Relaxed structures from a DFT study of interstitial O near the interface of Si4O5N2 on Si(001)

They can include metastable forms and reference structures, such as a clean host or a free molecule. Learned potentials proposed many of the starting structures, and made any amorphous part.

A periodic cell (H6N22O55Si154), relaxed in HSE06:
237
Lattice="11.5491 0 0 0 11.5491 0 -0.5436 -0.5228 28.8671" pbc="T T T"
O 10.943 7.358 0.052
O 0.386 11.341 0.323
O 3.297 11.306 0.354
Si 10.295 11.421 0.543
Si 9.368 3.815 0.604
O 5.155 6.002 0.611
Si 4.937 11.229 0.639
Si 2.261 3.51 0.676
Si 4.576 7.513 0.665
Si 5.288 3.252 0.896
Si 9.532 7.45 0.951
Si 2.285 7.554 1.057
Si 1.837 11.328 1.14
O 5.576 8.059 1.829
Si 9.588 1.778 1.866
Si 1.834 5.483 2.044
Si 9.568 9.561 1.968
Si 5.504 5.238 2.061
Si 5.524 1.412 2.175
Si 9.43 5.531 2.212
Si 1.85 1.8 2.256
Si 5.541 9.642 2.291
Si 1.821 9.4 2.397
Si 7.611 1.698 3.3
Si 11.376 1.846 3.448
Si 11.435 5.54 3.437
Si 7.435 5.61 3.411
Si 7.628 9.635 3.392
Si 3.678 5.547 3.526
Si 11.344 9.439 3.53
Si 3.718 1.708 3.644
Si 3.698 9.551 3.746
Si 7.516 3.649 4.734
Si 7.515 7.602 4.712
Si 11.37 7.481 4.82
Si 11.375 11.43 4.8
Si 7.604 11.458 4.835
Si 3.715 3.672 4.927
Si 11.391 3.696 4.879
Si 3.709 7.502 4.884
Si 3.654 11.431 5.061
Si 9.419 7.522 6.142
Si 1.76 3.677 6.246
Si 5.662 3.668 6.218
Si 9.422 3.693 6.171
Si 1.745 7.525 6.194
Si 5.653 7.548 6.188
Si 5.671 11.414 6.226
Si 9.492 11.426 6.208
Si 1.679 11.422 6.261
Si 9.421 5.622 7.545
Si 1.713 9.465 7.54
Si 9.453 9.465 7.518
Si 1.728 1.773 7.613
Si 5.635 1.76 7.589
Si 9.457 1.784 7.572
Si 1.75 5.623 7.584
Si 5.652 5.621 7.554
Si 5.623 9.473 7.555
Si 3.684 1.751 8.914
Si 7.539 1.754 8.941
Si 3.701 5.632 8.916
Si 11.355 5.629 8.926
Si 3.652 9.492 8.869
Si 7.542 9.484 8.91
Si 11.362 9.48 8.907
Si 11.366 1.776 8.955
Si 7.534 5.628 8.95
Si -0.179 -0.162 10.307
Si 3.655 -0.169 10.275
Si 7.521 -0.163 10.316
Si -0.18 3.693 10.288
Si 3.681 3.674 10.253
Si 7.517 3.678 10.268
Si -0.178 7.584 10.271
Si 3.656 7.596 10.251
Si 7.528 7.581 10.279
Si 5.557 -0.159 11.65
Si 9.43 3.644 11.607
Si 1.764 3.66 11.625
Si 5.592 3.683 11.617
Si 1.741 7.563 11.649
Si 9.457 7.612 11.625
Si 5.576 7.665 11.602
Si 1.757 -0.166 11.678
Si 9.451 -0.152 11.676
Si 9.47 5.616 12.826
Si 5.525 5.695 12.827
Si 1.742 5.589 12.948
Si 1.732 1.761 13.049
Si 5.548 1.759 13.002
Si 9.43 1.765 13.046
Si 1.788 9.469 13.069
Si 5.602 9.53 13.099
Si 9.434 9.502 13.069
Si 7.501 5.78 14.018
Si -0.229 5.444 14.233
Si 3.681 5.673 14.283
Si -0.2 1.72 14.43
Si 7.462 1.726 14.365
Si 3.659 1.819 14.421
Si -0.168 9.432 14.39
Si 3.696 9.469 14.509
Si 7.536 9.64 14.502
Si 7.3 3.863 15.257
Si -0.151 7.371 15.509
Si 7.502 7.556 15.557
Si 3.59 3.816 15.726
Si -0.21 -0.222 15.799
Si 3.71 -0.091 15.801
Si -0.288 3.627 15.821
Si 3.71 7.474 15.833
Si 7.591 0 16.05
Si 9.031 3.868 16.721
Si 9.451 7.094 16.747
Si 5.6 4.456 16.772
Si 5.747 6.809 16.907
Si 1.666 6.886 16.894
Si 1.723 0.208 17.002
H 1.708 1.708 16.985
Si 1.682 4.38 17.045
Si 5.541 -0.018 17.307
N 9.234 5.442 17.372
Si 9.649 -0.026 17.467
O 8.263 2.772 17.752
O 1.366 7.871 18.179
O 5.319 10.14 18.206
O 6.011 3.967 18.319
N 5.604 1.369 18.418
N 9.709 7.639 18.392
O 9.433 10.239 18.433
O 10.199 1.124 18.532
O 1.964 3.719 18.528
O 6.218 7.022 18.466
Si 6.866 2.612 18.587
Si 9.625 6.012 18.912
Si 1.808 -0.024 19.337
O 11.058 5.437 19.404
Si 9.347 8.949 19.402
Si 4.385 9.967 19.547
N 3.52 -0.076 19.608
Si 1.768 8.398 19.645
O 3.375 8.694 19.556
Si 4.497 1.349 19.785
Si 7.069 7.09 19.843
N 1.005 1.51 19.929
Si 10.831 1.333 20.032
Si 1.876 3.065 20.014
N 7.761 8.678 20.002
N 1.146 10.013 20.008
O 7.375 2.319 20.085
N 8.379 5.914 20.064
N 3.434 2.546 20.572
O 1.29 7.123 20.617
O 10.346 9.05 20.727
O 7.514 -0.294 20.821
Si 0.37 5.732 20.755
O 5.371 9.723 20.802
O 10.576 0.004 20.901
O 10.117 2.497 20.913
O 1.253 4.331 20.924
H 6.075 6.873 20.897
Si 6.973 9.75 21.064
Si 7.009 1.2 21.222
Si -0.123 10.21 21.154
N 5.329 1.191 21.327
Si 8.915 5.644 21.66
N 10.622 5.979 21.901
H 2.872 0.536 22.093
Si 3.844 1.631 22.07
O 8.605 4.163 22.214
Si 9.222 2.673 22.277
O 7.949 1.673 22.445
O 8.021 6.672 22.538
O 7.263 9.259 22.592
O 0.561 10.408 22.625
Si 7.179 7.811 23.31
O 5.599 7.415 23.375
Si 10.8 6.512 23.512
O 3.94 2.06 23.643
O 10.107 2.445 23.597
O 10.492 8.076 23.814
H 2.187 4.956 23.945
O 0.828 6.369 23.913
Si 0.996 10.899 24.136
H 7.076 4.407 24.288
O 2.476 -0.011 24.393
O 9.73 5.699 24.424
O 3.214 8.021 24.369
N 1.334 5.143 24.458
O -0.014 0.516 24.605
Si 4.699 7.47 24.718
Si 3.566 1.08 24.928
N 7.794 7.75 24.909
Si 10.451 1.653 24.959
N 7.156 4.936 25.144
N 0.859 9.451 25.053
Si 10.837 8.813 25.233
Si 8.4 6.108 25.282
O 4.644 5.968 25.377
O 4.882 0.294 25.455
Si 2.163 8.47 25.542
O 9.772 9.965 25.539
O 9.164 0.939 25.641
N 5.355 8.592 25.846
O 11.004 2.724 26.02
Si 7.035 8.822 26.044
O 3.045 2.032 26.129
Si 1.503 5.517 26.146
N 7.238 10.545 26.053
Si 5.79 5.104 26.175
O 1.851 7.079 26.32
Si 8.852 11.049 26.308
O 10.88 7.794 26.474
O 2.93 9.394 26.62
Si 5.896 -0.096 26.678
O 2.628 4.55 26.747
N 5.185 3.631 26.84
N 8.88 6.115 26.908
N 0.039 5.211 26.99
Si 3.501 3.256 27.123
Si 4.406 9.09 27.176
Si 10.478 6.478 27.331
O 6.49 1.249 27.356
Si -0.337 3.572 27.367
O 6.324 6.006 27.424
O 7.475 8.353 27.54
O 9.17 -0.493 27.902
Si 7.662 6.771 27.927
N 5.063 10.517 27.891
Si 6.154 2.719 27.976
O 0.825 2.823 28.191
O 4.319 7.881 28.229
O 9.996 3.565 28.4
O 7.533 3.388 28.474
H 1.22 7.266 28.571
N 3.281 2.875 28.809

A periodic cell (H6N22O55Si154, charge -1, net moment 1 μB), relaxed in HSE06:
237
Lattice="11.5491 0 0 0 11.5491 0 -0.5436 -0.5228 28.8671" pbc="T T T"
O 10.924 7.344 0.143
O 3.303 11.327 0.335
O 0.394 11.362 0.325
Si 10.301 11.423 0.508
Si 2.206 3.582 0.637
Si 9.311 3.86 0.589
O 5.151 6.051 0.607
Si 4.946 11.262 0.613
Si 4.575 7.56 0.66
Si 5.2 3.314 0.825
Si 9.484 7.469 0.984
Si 2.276 7.601 1.03
Si 1.848 11.364 1.128
Si 9.569 1.799 1.82
O 5.561 8.096 1.841
Si 5.47 5.261 2.045
Si 1.798 5.536 2.029
Si 9.556 9.589 1.971
Si 5.484 1.475 2.122
Si 1.845 1.848 2.223
Si 9.377 5.545 2.231
Si 5.535 9.683 2.288
Si 1.819 9.437 2.389
Si 7.583 1.731 3.259
Si 11.362 1.869 3.412
Si 7.391 5.624 3.425
Si 11.403 5.569 3.43
Si 7.617 9.666 3.394
Si 3.648 5.574 3.513
Si 11.339 9.465 3.523
Si 3.701 1.736 3.625
Si 3.691 9.579 3.743
Si 7.497 3.659 4.732
Si 7.496 7.625 4.711
Si 7.582 -0.051 4.82
Si 11.356 7.506 4.816
Si 11.366 11.46 4.787
Si 3.702 3.694 4.916
Si 11.379 3.711 4.86
Si 3.697 7.526 4.878
Si 3.642 -0.086 5.053
Si 9.407 7.541 6.138
Si 5.658 -0.112 6.224
Si 9.477 -0.095 6.194
Si 1.746 3.689 6.236
Si 5.646 3.679 6.217
Si 9.413 3.705 6.163
Si 1.734 7.541 6.19
Si 5.638 7.566 6.189
Si 1.668 -0.106 6.257
Si 9.418 5.636 7.538
Si 1.707 9.482 7.536
Si 9.443 9.487 7.51
Si 1.722 1.788 7.616
Si 5.626 1.775 7.599
Si 9.452 1.801 7.576
Si 1.744 5.633 7.577
Si 5.647 5.634 7.551
Si 5.615 9.491 7.555
Si 3.678 1.757 8.925
Si 3.696 5.637 8.913
Si 7.533 5.638 8.944
Si 11.352 5.635 8.924
Si 3.646 9.499 8.871
Si 7.537 9.495 8.911
Si 11.355 9.49 8.905
Si 7.535 1.766 8.953
Si 11.363 1.784 8.964
Si -0.177 -0.16 10.315
Si 3.654 -0.168 10.286
Si 7.522 -0.159 10.326
Si -0.177 3.702 10.297
Si 3.682 3.684 10.261
Si 7.521 3.696 10.276
Si -0.176 7.589 10.271
Si 3.657 7.597 10.252
Si 7.531 7.585 10.28
Si 1.769 3.665 11.637
Si 5.596 3.698 11.626
Si 9.434 3.655 11.621
Si 9.462 7.606 11.629
Si 5.58 7.658 11.606
Si 1.76 -0.174 11.692
Si 5.559 -0.166 11.664
Si 9.454 -0.158 11.688
Si 1.744 7.558 11.653
Si 9.485 5.621 12.855
Si 5.524 5.701 12.858
Si 5.564 1.766 12.998
Si 9.433 1.766 13.05
Si 1.75 5.591 12.97
Si 1.742 1.758 13.054
Si 1.799 9.453 13.083
Si 5.61 9.511 13.112
Si 9.448 9.486 13.081
Si 7.509 5.77 14.041
Si -0.209 5.449 14.271
Si 3.679 5.687 14.327
Si -0.194 1.718 14.428
Si 7.468 1.703 14.374
Si 3.681 1.828 14.415
Si -0.153 9.403 14.408
Si 3.708 9.437 14.532
Si 7.55 9.605 14.515
Si 7.318 3.842 15.267
Si -0.123 7.359 15.577
Si 7.52 7.528 15.598
Si 3.593 3.813 15.745
Si -0.193 -0.231 15.78
Si 3.76 -0.096 15.769
Si -0.264 3.613 15.841
Si 3.701 7.465 15.92
Si 7.611 -0.042 16.052
Si 9.051 3.824 16.735
H 1.728 1.773 16.825
Si 5.616 4.426 16.782
Si 9.468 7.04 16.792
Si 1.766 0.274 16.906
Si 5.768 6.78 16.956
Si 1.654 6.891 17.042
Si 1.698 4.383 17.098
Si 5.561 -0.085 17.316
N 9.248 5.385 17.406
Si 9.678 -0.086 17.462
O 8.279 2.713 17.742
O 5.294 10.063 18.181
O 6.026 3.905 18.314
N 5.649 1.3 18.421
N 9.754 7.56 18.423
O 1.331 7.792 18.355
O 9.446 10.139 18.355
O 10.212 1.056 18.521
O 6.278 6.932 18.507
Si 6.89 2.558 18.59
O 1.995 3.72 18.57
Si 9.665 5.936 18.958
Si 1.863 0.036 19.226
Si 9.408 8.902 19.41
O 11.036 5.258 19.476
N 3.55 -0.124 19.587
O 3.382 8.62 19.62
Si 4.373 9.888 19.551
N 1.078 10.129 19.668
Si 4.541 1.279 19.788
N 1.028 1.471 19.863
Si 7.135 7.049 19.886
Si 1.789 8.209 19.898
Si 10.864 1.197 20.037
Si 1.9 2.967 20.016
N 7.8 8.645 19.985
O 7.39 2.296 20.095
N 8.45 5.886 20.137
N 3.476 2.478 20.549
O 1.568 6.602 20.499
O 10.389 8.986 20.7
O 7.554 -0.321 20.794
O 10.642 -0.152 20.836
Si 0.436 5.497 20.79
O 5.412 9.701 20.778
O 10.134 2.37 20.904
H 6.135 6.852 20.939
O 1.199 4.05 21.036
Si 7.014 9.723 21.035
Si 0.071 10.055 21.147
Si 7.044 1.161 21.224
N 5.365 1.133 21.334
O 1.299 8.832 21.36
Si 9.02 5.602 21.73
N 10.757 5.835 22.011
H 2.907 0.501 22.105
Si 3.878 1.594 22.061
O 8.669 4.102 22.219
Si 9.266 2.602 22.264
O 7.972 1.629 22.458
O 8.098 6.641 22.578
O 7.312 9.236 22.569
O 0.493 10.698 22.671
Si 7.234 7.795 23.296
O 5.649 7.411 23.366
O 3.975 2.063 23.625
O 10.174 2.372 23.573
H 1.368 4.856 23.69
Si 10.973 6.171 23.687
O 10.792 7.756 24.046
Si 1.007 10.979 24.16
N 0.862 5.471 24.311
O 3.248 8.088 24.325
O 2.53 -0.016 24.395
H 7.102 4.384 24.351
O 9.671 5.551 24.459
Si 4.72 7.513 24.681
O 0.108 0.603 24.834
Si 3.603 1.08 24.905
N 7.832 7.759 24.907
Si 10.483 1.679 24.991
N 0.89 9.508 25.06
N 7.138 4.963 25.177
Si 8.407 6.108 25.3
Si 10.923 8.78 25.299
O 4.931 0.305 25.424
O 4.629 6.035 25.381
O 9.79 9.924 25.431
Si 2.2 8.528 25.499
O 9.198 0.93 25.638
N 5.381 8.625 25.82
O 10.905 2.854 26.008
Si 1.359 5.582 25.954
Si 7.06 8.841 26.022
N 7.273 10.562 26.032
O 3.068 2.006 26.121
Si 5.765 5.162 26.169
O 1.82 7.11 26.199
Si 8.906 11.016 26.25
O 2.497 4.516 26.404
O 2.96 9.397 26.625
Si 5.933 -0.069 26.653
O 10.906 7.948 26.688
N 5.123 3.698 26.806
N 8.892 6.19 26.929
Si 3.423 3.33 27.008
N 0.022 5.298 27.01
Si 4.444 9.114 27.157
O 6.478 1.302 27.327
Si -0.401 3.669 27.363
O 6.318 6.043 27.429
Si 10.478 6.559 27.404
O 7.459 8.396 27.54
O 9.226 10.996 27.848
Si 6.092 2.767 27.932
Si 7.649 6.818 27.929
N 5.091 10.548 27.875
O 0.733 2.871 28.185
O 4.356 7.92 28.23
O 9.931 3.673 28.399
O 7.462 3.428 28.479
H 1.223 7.313 28.538
N 3.202 3.019 28.725

A periodic cell (H6N22O55Si154, charge -2), relaxed in HSE06:
237
Lattice="11.5491 0 0 0 11.5491 0 -0.5436 -0.5228 28.8671" pbc="T T T"
O 10.942 7.341 0.129
O 3.317 11.335 0.339
O 0.406 11.367 0.331
Si 10.313 11.428 0.513
Si 2.219 3.594 0.633
Si 9.331 3.866 0.579
O 5.167 6.059 0.609
Si 4.961 11.268 0.611
Si 4.591 7.569 0.658
Si 5.21 3.323 0.822
Si 9.502 7.472 0.969
Si 2.291 7.609 1.026
Si 1.862 11.371 1.13
Si 9.582 1.806 1.818
O 5.564 8.1 1.852
Si 5.483 5.267 2.046
Si 1.811 5.545 2.028
Si 9.571 9.589 1.968
Si 5.494 1.483 2.121
Si 1.857 1.858 2.22
Si 9.396 5.55 2.222
Si 5.545 9.691 2.29
Si 1.832 9.442 2.388
Si 7.593 1.737 3.258
Si 11.373 1.874 3.41
Si 7.408 5.627 3.419
Si 11.416 5.575 3.429
Si 7.629 9.668 3.392
Si 3.66 5.579 3.513
Si 11.351 9.469 3.522
Si 3.711 1.742 3.625
Si 3.702 9.586 3.746
Si 7.506 3.664 4.732
Si 7.505 7.627 4.71
Si 11.373 -0.085 4.786
Si 7.59 -0.048 4.818
Si 11.365 7.511 4.816
Si 3.708 3.699 4.917
Si 11.386 3.716 4.86
Si 3.704 7.531 4.879
Si 3.648 -0.08 5.054
Si 9.414 7.544 6.138
Si 5.665 -0.109 6.224
Si 9.483 -0.092 6.194
Si 1.752 3.692 6.238
Si 5.653 3.682 6.218
Si 9.421 3.708 6.163
Si 1.74 7.544 6.191
Si 5.646 7.568 6.189
Si 1.673 -0.102 6.258
Si 9.423 5.638 7.538
Si 1.709 9.484 7.538
Si 9.446 9.489 7.511
Si 1.724 1.791 7.619
Si 5.63 1.777 7.601
Si 9.455 1.803 7.578
Si 1.746 5.636 7.579
Si 5.65 5.636 7.553
Si 5.619 9.493 7.555
Si 3.679 1.758 8.927
Si 3.697 5.638 8.915
Si 7.537 5.64 8.945
Si 11.354 5.635 8.928
Si 3.647 9.5 8.873
Si 7.539 9.496 8.913
Si 11.356 9.491 8.907
Si 7.538 1.767 8.956
Si 11.364 1.785 8.968
Si -0.179 -0.161 10.32
Si 3.651 -0.168 10.289
Si 7.521 -0.159 10.33
Si -0.18 3.702 10.303
Si 3.678 3.685 10.263
Si 7.522 3.7 10.278
Si -0.178 7.589 10.274
Si 3.655 7.598 10.255
Si 7.531 7.586 10.282
Si 1.766 3.661 11.644
Si 5.594 3.701 11.624
Si 9.43 3.654 11.628
Si 9.46 7.608 11.635
Si 5.578 7.657 11.607
Si 1.756 -0.177 11.698
Si 5.555 -0.168 11.666
Si 9.452 -0.16 11.695
Si 1.74 7.557 11.657
Si 9.48 5.622 12.86
Si 5.514 5.701 12.861
Si 5.557 1.77 12.992
Si 1.741 5.59 12.974
Si 1.735 1.754 13.064
Si 9.428 1.763 13.058
Si 1.79 9.449 13.093
Si 5.603 9.507 13.115
Si 9.445 9.485 13.091
Si 7.5 5.767 14.043
Si -0.217 5.451 14.281
Si 3.667 5.687 14.332
Si -0.202 1.71 14.441
Si 7.454 1.692 14.374
Si 3.681 1.82 14.416
Si -0.16 9.404 14.426
Si 3.701 9.43 14.537
Si 7.539 9.604 14.519
Si 7.308 3.832 15.26
Si -0.13 7.356 15.594
Si 7.502 7.524 15.601
Si 3.572 3.808 15.742
Si -0.183 -0.23 15.802
Si 3.752 -0.102 15.766
Si -0.273 3.611 15.847
Si 3.678 7.459 15.931
Si 7.594 -0.048 16.06
H 1.753 1.786 16.737
Si 9.036 3.814 16.737
Si 5.601 4.413 16.769
Si 9.448 7.033 16.794
Si 1.778 0.294 16.921
Si 5.745 6.766 16.954
Si 1.684 4.387 17.116
Si 1.634 6.909 17.094
Si 5.534 -0.117 17.337
N 9.221 5.377 17.4
Si 9.662 -0.104 17.468
O 8.262 2.697 17.732
O 5.252 10.036 18.201
O 6.01 3.887 18.295
O 9.341 10.102 18.291
N 5.632 1.282 18.421
N 9.719 7.551 18.42
O 1.307 7.843 18.36
O 6.245 6.885 18.507
O 10.172 0.998 18.565
Si 6.871 2.538 18.584
O 1.983 3.681 18.558
Si 9.642 5.929 18.957
Si 1.803 -0.04 19.23
Si 9.35 8.902 19.395
O 11.005 5.237 19.463
N 3.52 -0.127 19.58
Si 4.321 9.881 19.587
O 3.337 8.621 19.723
N 1.065 10.103 19.697
Si 4.507 1.26 19.785
N 1.003 1.438 19.849
Si 7.099 7.028 19.886
Si 1.866 2.928 20.01
Si 1.691 8.297 19.958
N 7.733 8.63 19.957
Si 10.856 1.142 20.079
O 7.37 2.296 20.089
N 8.427 5.877 20.138
O 1.612 6.53 20.397
N 3.453 2.47 20.548
Si 0.454 5.494 20.749
O 10.261 9.052 20.695
O 7.538 -0.323 20.782
O 5.387 9.719 20.803
O 10.659 -0.16 20.947
O 10.11 2.35 20.897
H 6.108 6.817 20.945
O 1.158 4.014 21.016
Si 6.99 9.721 21.022
Si 0.097 9.985 21.145
Si 7.026 1.157 21.217
N 5.348 1.131 21.331
O 1.003 8.567 21.442
Si 9.031 5.597 21.72
N 10.763 5.84 21.989
H 2.892 0.505 22.128
Si 3.863 1.595 22.056
O 8.676 4.1 22.225
Si 9.257 2.591 22.254
O 7.949 1.633 22.454
O 8.108 6.628 22.589
O 7.316 9.235 22.556
O 0.633 10.681 22.652
Si 7.249 7.797 23.282
O 5.662 7.413 23.368
O 3.984 2.072 23.625
O 10.161 2.358 23.57
H 1.556 5.188 23.626
Si 10.989 6.205 23.652
O 10.768 7.784 24.028
Si 1.053 10.971 24.146
H 7.122 4.396 24.337
N 0.879 5.512 24.302
O 3.26 8.086 24.339
O 2.567 -0.023 24.44
O 9.712 5.564 24.464
Si 4.737 7.52 24.681
O 0.126 0.588 24.813
Si 3.628 1.094 24.906
N 7.845 7.766 24.9
Si 10.508 1.668 24.973
N 0.909 9.508 25.074
N 7.163 4.967 25.17
Si 8.433 6.118 25.28
Si 10.939 8.786 25.284
O 4.966 0.334 25.431
O 4.651 6.04 25.381
O 9.804 9.926 25.446
Si 2.214 8.53 25.513
O 9.226 0.935 25.654
N 5.399 8.634 25.82
Si 1.373 5.597 25.945
O 10.944 2.842 25.992
Si 7.08 8.849 26.013
N 7.292 10.571 26.036
O 3.093 2.015 26.13
Si 5.79 5.168 26.161
O 1.86 7.112 26.234
Si 8.926 11.021 26.254
O 2.512 4.529 26.402
O 2.979 9.402 26.637
Si 5.957 -0.056 26.656
O 10.929 7.943 26.673
N 5.143 3.708 26.806
N 8.905 6.195 26.917
Si 3.44 3.344 27.002
N 0.032 5.295 26.991
Si 4.466 9.123 27.157
O 6.505 1.309 27.344
Si -0.384 3.666 27.34
O 6.335 6.046 27.428
Si 10.492 6.559 27.386
O 7.476 8.403 27.534
Si 6.106 2.776 27.932
Si 7.667 6.824 27.915
N 5.11 10.559 27.878
O 9.234 10.999 27.858
O 0.743 2.879 28.187
O 4.387 7.934 28.239
O 9.938 3.664 28.371
O 7.468 3.444 28.492
H 1.233 7.323 28.537
N 3.215 3.035 28.724
